Relaxed structures from a DFT study of the etch step (*Si)2(*SiH)Si(OH) + H2O(g) → (*Si)(*SiH)Si(OH)2 + *SiH (H2O breaking the Si-Si back bond) on Si(100)-(2×1), with one H on each dimer atom

They can include metastable forms, forms that only their symmetry keeps from distorting, and reference structures, such as a clean host or a free molecule. Many lattices were held, and may come from another functional. Learned potentials proposed many of the starting structures, and made any amorphous part.

A slab (26 H, 2 O and 56 Si atoms), relaxed in r2SCAN+rVV10 with the first 32 atoms held:
84
Lattice="10.8715 0 0 0 10.8715 0 0 0 25" pbc="T T F"
H 0.806 0.806 6.005
H 6.239 0.804 6
H 1.912 1.912 6.005
H 7.35 1.914 6
H 3.524 3.524 6.005
H 8.957 3.522 6
H 4.63 4.63 6.005
H 10.068 4.632 6
H 0.804 6.239 6
H 6.242 6.242 6.005
H 7.348 7.348 6.005
H 1.914 7.35 6
H 3.522 8.957 6
H 8.959 8.959 6.005
H 4.632 10.068 6
H 10.066 10.066 6.005
Si 0 0 6.928
Si 5.436 0 6.928
Si 2.718 2.718 6.928
Si 8.154 2.718 6.928
Si 0 5.436 6.928
Si 5.436 5.436 6.928
Si 2.718 8.154 6.928
Si 8.154 8.154 6.928
Si 4.077 1.359 8.287
Si 9.513 1.359 8.287
Si 1.359 4.077 8.287
Si 6.795 4.077 8.287
Si 4.077 6.795 8.287
Si 9.513 6.795 8.287
Si 1.359 9.513 8.287
Si 6.795 9.513 8.287
Si 8.132 0.021 9.642
Si 5.459 2.693 9.641
Si 10.848 2.744 9.642
Si 8.176 5.414 9.642
Si 2.693 5.459 9.642
Si 0.022 8.13 9.642
Si 5.414 8.176 9.642
Si 2.74 10.852 9.641
Si 1.361 1.365 10.917
Si 4.075 4.074 10.911
Si 6.799 6.798 10.918
Si 9.51 9.508 10.917
Si 6.797 1.359 11.081
Si 9.515 4.082 11.081
Si 1.353 6.791 11.083
Si 4.076 9.514 11.077
Si 0.002 0 12.222
Si 2.721 2.723 12.238
Si 5.438 5.429 12.221
Si 8.165 8.143 12.243
Si 8.159 2.72 12.476
Si 10.864 5.441 12.493
Si 2.712 8.158 12.473
Si 5.438 10.868 12.477
Si 9.59 1.28 13.712
Si 4.008 1.431 13.717
Si 1.425 4.006 13.73
Si 6.725 4.153 13.715
Si 4.151 6.722 13.701
Si 6.874 9.436 13.718
Si 1.277 9.588 13.717
Si 9.443 6.869 13.756
Si 2.219 0.498 14.93
Si 0.515 2.194 14.928
Si 4.941 3.221 14.927
Si 3.232 4.925 14.92
Si 7.64 5.94 14.945
Si 5.94 7.641 14.924
Si 8.663 10.369 14.935
Si 10.366 8.669 14.955
H 2.588 0.129 16.329
H 0.135 2.534 16.335
H 5.302 2.866 16.333
O 10.794 5.509 16.335
H 7.965 5.558 16.35
H 5.547 8.009 16.32
H 8.282 10.759 16.325
H 10.753 8.338 16.354
O 2.728 5.337 16.47
H 0.874 5.501 16.542
H 10.471 4.662 16.66
H 3.348 5.849 16.999

A slab (26 H, 2 O and 56 Si atoms), relaxed in r2SCAN+rVV10 with the first 32 atoms held:
84
Lattice="10.8715 0 0 0 10.8715 0 0 0 25" pbc="T T F"
H 0.806 0.806 6.005
H 6.239 0.804 6
H 1.912 1.912 6.005
H 7.35 1.914 6
H 3.524 3.524 6.005
H 8.957 3.522 6
H 4.63 4.63 6.005
H 10.068 4.632 6
H 0.804 6.239 6
H 6.242 6.242 6.005
H 7.348 7.348 6.005
H 1.914 7.35 6
H 3.522 8.957 6
H 8.959 8.959 6.005
H 4.632 10.068 6
H 10.066 10.066 6.005
Si 0 0 6.928
Si 5.436 0 6.928
Si 2.718 2.718 6.928
Si 8.154 2.718 6.928
Si 0 5.436 6.928
Si 5.436 5.436 6.928
Si 2.718 8.154 6.928
Si 8.154 8.154 6.928
Si 4.077 1.359 8.287
Si 9.513 1.359 8.287
Si 1.359 4.077 8.287
Si 6.795 4.077 8.287
Si 4.077 6.795 8.287
Si 9.513 6.795 8.287
Si 1.359 9.513 8.287
Si 6.795 9.513 8.287
Si 8.13 0.027 9.64
Si 5.46 2.706 9.643
Si 10.853 2.736 9.633
Si 8.144 5.427 9.634
Si 2.7 5.462 9.643
Si 0.037 8.131 9.641
Si 2.75 10.827 9.647
Si 5.411 8.172 9.653
Si 1.368 1.346 10.899
Si 4.089 4.096 10.925
Si 9.524 9.517 10.899
Si 9.476 4.072 11.025
Si 6.767 6.787 10.952
Si 6.792 1.366 11.077
Si 1.373 6.797 11.089
Si 4.074 9.484 11.117
Si 2.727 2.716 12.195
Si 8.162 8.169 12.208
Si 0.017 10.865 12.223
Si 5.42 5.424 12.312
Si 10.806 5.443 12.391
Si 5.426 0.021 12.478
Si 8.171 2.719 12.467
Si 2.735 8.107 12.562
Si 1.326 3.973 13.567
Si 9.623 1.299 13.706
Si 3.998 1.472 13.722
Si 6.77 4.142 13.747
Si 9.45 6.888 13.69
Si 6.924 9.505 13.682
Si 1.298 9.599 13.734
Si 4.203 6.706 13.885
H 2.271 4.914 14.222
Si 2.212 0.538 14.941
Si 0.517 2.248 14.934
Si 7.697 5.966 14.937
Si 6.056 7.729 14.902
Si 10.375 8.667 14.929
Si 8.698 10.393 14.926
Si 5.082 3.112 15.019
Si 3.946 5.111 15.694
H 2.59 0.172 16.339
H 5.629 2.499 16.268
H 0.12 2.659 16.311
H 8.104 5.626 16.33
H 5.727 8.149 16.306
H 10.733 8.276 16.325
H 8.299 10.762 16.317
O 2.484 5.03 16.473
O 5.039 5.518 16.883
H 5.132 6.446 17.127
H 2.588 4.992 17.43

A slab (26 H, 2 O and 56 Si atoms), relaxed in r2SCAN+rVV10 with the first 32 atoms held:
84
Lattice="10.8715 0 0 0 10.8715 0 0 0 25" pbc="T T F"
H 0.806 0.806 6.005
H 6.239 0.804 6
H 1.912 1.912 6.005
H 7.35 1.914 6
H 3.524 3.524 6.005
H 8.957 3.522 6
H 4.63 4.63 6.005
H 10.068 4.632 6
H 0.804 6.239 6
H 6.242 6.242 6.005
H 7.348 7.348 6.005
H 1.914 7.35 6
H 3.522 8.957 6
H 8.959 8.959 6.005
H 4.632 10.068 6
H 10.066 10.066 6.005
Si 0 0 6.928
Si 5.436 0 6.928
Si 2.718 2.718 6.928
Si 8.154 2.718 6.928
Si 0 5.436 6.928
Si 5.436 5.436 6.928
Si 2.718 8.154 6.928
Si 8.154 8.154 6.928
Si 4.077 1.359 8.287
Si 9.513 1.359 8.287
Si 1.359 4.077 8.287
Si 6.795 4.077 8.287
Si 4.077 6.795 8.287
Si 9.513 6.795 8.287
Si 1.359 9.513 8.287
Si 6.795 9.513 8.287
Si 8.133 0.022 9.642
Si 5.461 2.694 9.641
Si 10.849 2.74 9.642
Si 8.174 5.414 9.641
Si 2.695 5.461 9.642
Si 0.024 8.131 9.642
Si 5.41 8.177 9.642
Si 2.74 10.85 9.642
Si 1.358 1.357 10.918
Si 4.078 4.077 10.911
Si 6.79 6.793 10.917
Si 9.517 9.514 10.917
Si 6.796 1.357 11.081
Si 9.511 4.077 11.077
Si 1.363 6.8 11.082
Si 4.07 9.509 11.081
Si 2.726 2.715 12.226
Si 5.431 5.432 12.234
Si 8.155 8.152 12.224
Si 0.013 10.859 12.24
Si 8.159 2.715 12.479
Si 10.869 5.441 12.472
Si 2.714 8.159 12.493
Si 5.433 10.866 12.475
Si 9.591 1.278 13.716
Si 4.002 1.427 13.717
Si 1.432 4.003 13.704
Si 6.724 4.147 13.715
Si 4.15 6.726 13.728
Si 9.44 6.877 13.716
Si 6.873 9.437 13.713
Si 1.286 9.582 13.755
Si 2.213 0.513 14.946
Si 0.512 2.212 14.925
Si 4.936 3.213 14.926
Si 3.23 4.922 14.919
Si 7.658 5.934 14.929
Si 5.961 7.636 14.927
Si 8.659 10.362 14.934
Si 10.358 8.659 14.955
H 0.139 2.604 16.32
H 5.292 2.854 16.333
H 8.031 5.562 16.327
H 5.614 8.015 16.333
O 2.642 8.242 16.343
H 8.27 10.745 16.324
H 2.595 0.189 16.35
H 10.689 8.271 16.354
O 2.825 5.433 16.468
H 2.646 7.29 16.548
H 3.511 8.548 16.623
H 2.378 4.794 17.032

A slab (26 H, 2 O and 56 Si atoms), relaxed in r2SCAN+rVV10 with the first 32 atoms held:
84
Lattice="10.8715 0 0 0 10.8715 0 0 0 25" pbc="T T F"
H 0.806 0.806 6.005
H 6.239 0.804 6
H 1.912 1.912 6.005
H 7.35 1.914 6
H 3.524 3.524 6.005
H 8.957 3.522 6
H 4.63 4.63 6.005
H 10.068 4.632 6
H 0.804 6.239 6
H 6.242 6.242 6.005
H 7.348 7.348 6.005
H 1.914 7.35 6
H 3.522 8.957 6
H 8.959 8.959 6.005
H 4.632 10.068 6
H 10.066 10.066 6.005
Si 0 0 6.928
Si 5.436 0 6.928
Si 2.718 2.718 6.928
Si 8.154 2.718 6.928
Si 0 5.436 6.928
Si 5.436 5.436 6.928
Si 2.718 8.154 6.928
Si 8.154 8.154 6.928
Si 4.077 1.359 8.287
Si 9.513 1.359 8.287
Si 1.359 4.077 8.287
Si 6.795 4.077 8.287
Si 4.077 6.795 8.287
Si 9.513 6.795 8.287
Si 1.359 9.513 8.287
Si 6.795 9.513 8.287
Si 8.131 0.022 9.642
Si 5.46 2.693 9.642
Si 10.849 2.743 9.642
Si 8.176 5.413 9.642
Si 2.694 5.458 9.642
Si 0.023 8.129 9.642
Si 5.413 8.176 9.641
Si 2.739 10.853 9.642
Si 1.361 1.365 10.918
Si 4.074 4.072 10.914
Si 6.795 6.795 10.916
Si 9.511 9.51 10.916
Si 6.798 1.36 11.082
Si 9.514 4.08 11.081
Si 1.355 6.79 11.082
Si 4.075 9.514 11.076
Si 0 0.001 12.225
Si 2.718 2.724 12.241
Si 5.438 5.427 12.225
Si 8.159 8.147 12.235
Si 8.162 2.718 12.48
Si 10.87 5.434 12.49
Si 2.715 8.154 12.473
Si 5.436 10.869 12.475
Si 9.598 1.285 13.721
Si 4.004 1.427 13.718
Si 1.422 3.999 13.739
Si 6.727 4.15 13.717
Si 4.15 6.719 13.706
Si 9.437 6.864 13.735
Si 6.87 9.437 13.714
Si 1.285 9.59 13.713
Si 2.213 0.502 14.935
Si 4.941 3.216 14.924
Si 3.231 4.921 14.922
Si 7.64 5.941 14.943
Si 5.94 7.643 14.924
Si 10.358 8.675 14.925
Si 8.655 10.373 14.931
Si 0.511 2.201 14.957
H 2.596 0.113 16.326
H 5.3 2.864 16.333
H 7.981 5.577 16.348
H 5.553 8.015 16.32
H 10.733 8.327 16.333
H 8.284 10.742 16.329
H 0.138 2.543 16.356
O 10.792 5.345 16.448
O 2.732 5.308 16.478
H 0.873 5.367 16.643
H 10.481 6.226 16.68
H 3.414 5.566 17.105

A slab (26 H, 2 O and 56 Si atoms), relaxed in r2SCAN+rVV10 with the first 32 atoms held:
84
Lattice="10.8715 0 0 0 10.8715 0 0 0 25" pbc="T T F"
H 0.806 0.806 6.005
H 6.239 0.804 6
H 1.912 1.912 6.005
H 7.35 1.914 6
H 3.524 3.524 6.005
H 8.957 3.522 6
H 4.63 4.63 6.005
H 10.068 4.632 6
H 0.804 6.239 6
H 6.242 6.242 6.005
H 7.348 7.348 6.005
H 1.914 7.35 6
H 3.522 8.957 6
H 8.959 8.959 6.005
H 4.632 10.068 6
H 10.066 10.066 6.005
Si 0 0 6.928
Si 5.436 0 6.928
Si 2.718 2.718 6.928
Si 8.154 2.718 6.928
Si 0 5.436 6.928
Si 5.436 5.436 6.928
Si 2.718 8.154 6.928
Si 8.154 8.154 6.928
Si 4.077 1.359 8.287
Si 9.513 1.359 8.287
Si 1.359 4.077 8.287
Si 6.795 4.077 8.287
Si 4.077 6.795 8.287
Si 9.513 6.795 8.287
Si 1.359 9.513 8.287
Si 6.795 9.513 8.287
Si 8.13 0.023 9.641
Si 5.459 2.694 9.642
Si 10.849 2.741 9.642
Si 8.174 5.415 9.642
Si 2.695 5.458 9.643
Si 0.024 8.129 9.642
Si 5.412 8.177 9.642
Si 2.741 10.85 9.642
Si 1.362 1.363 10.917
Si 4.076 4.074 10.915
Si 6.789 6.792 10.919
Si 9.512 9.51 10.913
Si 6.794 1.358 11.081
Si 9.512 4.078 11.078
Si 1.361 6.796 11.083
Si 4.075 9.512 11.08
Si 2.722 2.72 12.237
Si 5.429 5.431 12.235
Si 8.15 8.155 12.228
Si 0.002 10.87 12.224
Si 8.156 2.719 12.477
Si 0.003 5.432 12.478
Si 2.724 8.15 12.485
Si 5.433 10.87 12.48
Si 9.589 1.281 13.712
Si 4.008 1.437 13.725
Si 1.443 4.011 13.726
Si 6.717 4.144 13.719
Si 4.143 6.706 13.734
Si 9.435 6.868 13.714
Si 6.864 9.433 13.719
Si 1.29 9.594 13.716
Si 2.215 0.51 14.94
Si 0.509 2.209 14.923
Si 4.935 3.224 14.947
Si 7.637 5.944 14.926
Si 5.934 7.646 14.939
Si 10.355 8.676 14.917
Si 8.65 10.372 14.931
Si 3.22 4.924 14.992
H 2.579 0.133 16.337
H 0.12 2.576 16.321
H 5.325 2.839 16.336
H 8.022 5.571 16.324
H 5.577 8.022 16.337
H 10.723 8.313 16.324
H 8.29 10.744 16.331
O 2.842 5.294 16.542
H 10.591 6.346 16.662
H 10.423 4.821 16.776
H 1.889 5.39 16.751
O 0.154 5.544 16.981

A slab (26 H, 2 O and 56 Si atoms), relaxed in r2SCAN+rVV10 with the first 32 atoms held:
84
Lattice="10.8715 0 0 0 10.8715 0 0 0 25" pbc="T T F"
H 0.806 0.806 6.005
H 6.239 0.804 6
H 1.912 1.912 6.005
H 7.35 1.914 6
H 3.524 3.524 6.005
H 8.957 3.522 6
H 4.63 4.63 6.005
H 10.068 4.632 6
H 0.804 6.239 6
H 6.242 6.242 6.005
H 7.348 7.348 6.005
H 1.914 7.35 6
H 3.522 8.957 6
H 8.959 8.959 6.005
H 4.632 10.068 6
H 10.066 10.066 6.005
Si 0 0 6.928
Si 5.436 0 6.928
Si 2.718 2.718 6.928
Si 8.154 2.718 6.928
Si 0 5.436 6.928
Si 5.436 5.436 6.928
Si 2.718 8.154 6.928
Si 8.154 8.154 6.928
Si 4.077 1.359 8.287
Si 9.513 1.359 8.287
Si 1.359 4.077 8.287
Si 6.795 4.077 8.287
Si 4.077 6.795 8.287
Si 9.513 6.795 8.287
Si 1.359 9.513 8.287
Si 6.795 9.513 8.287
Si 8.13 0.027 9.64
Si 5.459 2.705 9.644
Si 10.854 2.736 9.633
Si 8.144 5.426 9.633
Si 2.7 5.461 9.643
Si 0.037 8.13 9.64
Si 2.75 10.829 9.65
Si 5.411 8.171 9.653
Si 1.371 1.352 10.906
Si 4.095 4.102 10.926
Si 9.524 9.516 10.897
Si 9.474 4.069 11.023
Si 6.769 6.787 10.951
Si 6.79 1.365 11.077
Si 1.375 6.797 11.088
Si 4.073 9.481 11.115
Si 2.741 2.719 12.202
Si 8.16 8.17 12.205
Si 0.018 10.864 12.222
Si 5.423 5.43 12.316
Si 10.798 5.447 12.387
Si 5.43 0.012 12.476
Si 8.167 2.72 12.466
Si 2.739 8.102 12.564
Si 1.307 3.96 13.557
Si 9.604 1.284 13.701
Si 4.004 1.461 13.722
Si 6.773 4.145 13.749
Si 9.441 6.886 13.69
Si 6.91 9.483 13.685
Si 1.297 9.594 13.731
Si 4.201 6.7 13.893
H 2.205 4.892 14.299
Si 2.213 0.53 14.938
Si 0.503 2.222 14.918
Si 7.691 5.971 14.95
Si 6.04 7.725 14.938
Si 10.372 8.665 14.926
Si 8.683 10.381 14.924
Si 5.094 3.092 15.016
Si 3.983 5.092 15.719
H 2.581 0.18 16.341
H 5.646 2.479 16.261
H 0.126 2.659 16.296
H 1.788 4.901 16.258
H 8.127 5.615 16.329
H 5.717 8.181 16.322
H 10.735 8.269 16.319
H 8.294 10.756 16.315
O 2.637 5.075 16.672
O 5.142 5.525 16.82
H 4.855 6.109 17.53

A slab (26 H, 2 O and 56 Si atoms), relaxed in r2SCAN+rVV10 with the first 32 atoms held:
84
Lattice="10.8715 0 0 0 10.8715 0 0 0 25" pbc="T T F"
H 0.806 0.806 6.005
H 6.239 0.804 6
H 1.912 1.912 6.005
H 7.35 1.914 6
H 3.524 3.524 6.005
H 8.957 3.522 6
H 4.63 4.63 6.005
H 10.068 4.632 6
H 0.804 6.239 6
H 6.242 6.242 6.005
H 7.348 7.348 6.005
H 1.914 7.35 6
H 3.522 8.957 6
H 8.959 8.959 6.005
H 4.632 10.068 6
H 10.066 10.066 6.005
Si 0 0 6.928
Si 5.436 0 6.928
Si 2.718 2.718 6.928
Si 8.154 2.718 6.928
Si 0 5.436 6.928
Si 5.436 5.436 6.928
Si 2.718 8.154 6.928
Si 8.154 8.154 6.928
Si 4.077 1.359 8.287
Si 9.513 1.359 8.287
Si 1.359 4.077 8.287
Si 6.795 4.077 8.287
Si 4.077 6.795 8.287
Si 9.513 6.795 8.287
Si 1.359 9.513 8.287
Si 6.795 9.513 8.287
Si 2.727 0.01 9.634
Si 8.127 0.024 9.64
Si 5.448 2.695 9.643
Si 8.198 5.403 9.648
Si 2.692 5.454 9.643
Si 0.023 8.117 9.64
Si 5.418 8.172 9.633
Si 10.854 2.743 9.654
Si 4.056 4.065 10.926
Si 6.807 6.784 10.902
Si 9.507 9.5 10.898
Si 1.368 1.387 10.953
Si 4.082 9.549 11.025
Si 6.788 1.363 11.077
Si 9.542 4.079 11.117
Si 1.357 6.78 11.089
Si 5.435 5.425 12.2
Si 8.161 8.135 12.223
Si 10.855 10.862 12.207
Si 2.73 2.734 12.315
Si 2.71 8.221 12.391
Si 8.131 2.729 12.479
Si 5.436 10.854 12.465
Si 0.047 5.418 12.563
Si 4.179 6.831 13.569
Si 9.52 1.23 13.679
Si 4.013 1.382 13.746
Si 6.68 4.155 13.727
Si 9.425 6.854 13.734
Si 6.856 9.404 13.704
Si 1.263 9.574 13.69
Si 1.451 3.953 13.89
H 3.238 5.897 14.237
Si 2.187 0.455 14.936
Si 0.425 2.097 14.897
Si 7.614 5.942 14.942
Si 5.907 7.64 14.934
Si 10.356 8.649 14.929
Si 8.632 10.328 14.925
Si 5.042 3.066 15.023
Si 3.049 4.206 15.706
H 2.526 0.051 16.33
H 0.008 2.423 16.304
H 5.656 2.514 16.269
H 7.981 5.566 16.34
H 5.495 8.039 16.309
H 10.749 8.292 16.324
H 8.262 10.728 16.315
O 3.167 5.666 16.483
O 2.62 3.134 16.904
H 1.684 2.996 17.089
H 3.135 5.557 17.44

A slab (26 H, 2 O and 56 Si atoms), relaxed in r2SCAN+rVV10 with the first 32 atoms held:
84
Lattice="10.8715 0 0 0 10.8715 0 0 0 25" pbc="T T F"
H 0.806 0.806 6.006
H 6.239 0.804 6
H 1.912 1.912 6.006
H 7.35 1.914 6
H 3.524 3.524 6.006
H 8.957 3.522 6
H 4.63 4.63 6.006
H 10.068 4.632 6
H 0.804 6.239 6
H 6.242 6.242 6.006
H 7.348 7.348 6.006
H 1.914 7.35 6
H 3.522 8.957 6
H 8.959 8.959 6.006
H 4.632 10.068 6
H 10.066 10.066 6.006
Si 0 0 6.928
Si 5.436 0 6.928
Si 2.718 2.718 6.928
Si 8.154 2.718 6.928
Si 0 5.436 6.928
Si 5.436 5.436 6.928
Si 2.718 8.154 6.928
Si 8.154 8.154 6.928
Si 4.077 1.359 8.287
Si 9.513 1.359 8.287
Si 1.359 4.077 8.287
Si 6.795 4.077 8.287
Si 4.077 6.795 8.287
Si 9.513 6.795 8.287
Si 1.359 9.513 8.287
Si 6.795 9.513 8.287
Si 2.727 0.01 9.634
Si 8.127 0.024 9.64
Si 5.449 2.695 9.644
Si 2.692 5.454 9.644
Si 0.024 8.117 9.64
Si 5.418 8.172 9.634
Si 10.855 2.743 9.654
Si 8.197 5.404 9.65
Si 4.052 4.059 10.928
Si 6.803 6.784 10.906
Si 9.509 9.5 10.898
Si 1.368 1.385 10.952
Si 4.083 9.549 11.024
Si 6.79 1.365 11.078
Si 9.543 4.08 11.116
Si 1.356 6.778 11.09
Si 5.434 5.414 12.204
Si 8.163 8.135 12.224
Si 10.855 10.865 12.206
Si 2.725 2.73 12.32
Si 2.706 8.225 12.389
Si 8.141 2.725 12.479
Si 5.434 10.858 12.465
Si 0.051 5.413 12.565
Si 4.195 6.847 13.561
Si 9.544 1.244 13.685
Si 6.69 4.152 13.725
Si 9.432 6.856 13.732
Si 6.87 9.422 13.702
Si 1.267 9.584 13.691
Si 4.01 1.379 13.752
Si 1.454 3.952 13.895
H 3.268 5.949 14.309
Si 0.43 2.112 14.939
Si 7.625 5.939 14.941
Si 5.933 7.652 14.921
Si 10.36 8.654 14.927
Si 8.645 10.344 14.925
Si 2.183 0.46 14.951
Si 5.061 3.058 15.021
Si 3.057 4.168 15.723
H 2.537 0.024 16.331
H 10.843 2.43 16.323
H 5.681 2.505 16.262
H 7.981 5.57 16.342
H 3.236 6.365 16.27
H 5.492 8.029 16.297
H 10.754 8.294 16.321
H 8.27 10.734 16.316
O 3.067 5.512 16.679
O 2.624 3.009 16.825
H 2.067 3.301 17.555
